Relaxed structures from a DFT study of the fcc Rh(111) / 7 atomic planes of N-terminated WC-type TaN(0001) / fcc Rh(111) junction

They can include metastable forms and reference structures, such as a clean host or a free molecule. Learned potentials proposed many of the starting structures, and made any amorphous part.

One of the parted halves (Rh80), relaxed in r2SCAN with the first 32 atoms held:
80
Lattice="10.696 0 0 -5.348 9.263 0 0 0 43" pbc="T T F"
Rh -0.1 1.134 33.654
Rh 2.574 1.134 33.654
Rh 5.248 1.134 33.654
Rh 7.922 1.134 33.654
Rh -1.437 3.449 33.654
Rh 1.237 3.449 33.654
Rh 3.911 3.449 33.654
Rh 6.585 3.449 33.654
Rh -2.774 5.765 33.654
Rh -0.1 5.765 33.654
Rh 2.574 5.765 33.654
Rh 5.248 5.765 33.654
Rh -4.111 8.081 33.654
Rh -1.437 8.081 33.654
Rh 1.237 8.081 33.654
Rh 3.911 8.081 33.654
Rh 1.237 1.905 35.855
Rh 3.911 1.905 35.855
Rh 6.585 1.905 35.855
Rh 9.259 1.905 35.855
Rh -0.1 4.221 35.855
Rh 2.574 4.221 35.855
Rh 5.248 4.221 35.855
Rh 7.922 4.221 35.855
Rh -1.437 6.537 35.855
Rh 1.237 6.537 35.855
Rh 3.911 6.537 35.855
Rh 6.585 6.537 35.855
Rh -2.774 8.853 35.855
Rh -0.1 8.853 35.855
Rh 2.574 8.853 35.855
Rh 5.248 8.853 35.855
Rh -0.098 1.133 27.108
Rh 2.576 1.134 27.108
Rh 5.251 1.133 27.108
Rh 7.925 1.133 27.108
Rh -1.435 3.449 27.108
Rh 1.239 3.449 27.108
Rh 3.914 3.449 27.108
Rh 6.587 3.449 27.108
Rh -2.772 5.765 27.108
Rh -0.098 5.765 27.108
Rh 2.577 5.765 27.108
Rh 5.251 5.765 27.108
Rh -4.109 8.081 27.108
Rh -1.435 8.081 27.108
Rh 1.24 8.081 27.108
Rh 3.913 8.081 27.108
Rh 1.236 1.906 29.268
Rh 3.91 1.906 29.268
Rh 6.584 1.906 29.268
Rh 9.258 1.906 29.268
Rh -0.101 4.222 29.268
Rh 2.573 4.222 29.268
Rh 5.247 4.222 29.268
Rh 7.921 4.222 29.268
Rh -1.438 6.538 29.268
Rh 1.236 6.538 29.268
Rh 3.91 6.538 29.268
Rh 6.584 6.538 29.268
Rh -2.775 8.854 29.268
Rh -0.101 8.853 29.268
Rh 2.573 8.853 29.268
Rh 5.247 8.853 29.268
Rh 1.237 0.362 31.464
Rh 3.911 0.362 31.464
Rh 6.585 0.362 31.464
Rh 9.259 0.362 31.464
Rh -0.1 2.678 31.464
Rh 2.574 2.678 31.464
Rh 5.248 2.678 31.464
Rh 7.922 2.678 31.464
Rh -1.437 4.994 31.464
Rh 1.237 4.994 31.464
Rh 3.911 4.994 31.464
Rh 6.585 4.994 31.464
Rh -2.774 7.309 31.464
Rh -0.1 7.309 31.464
Rh 2.574 7.309 31.464
Rh 5.248 7.309 31.464
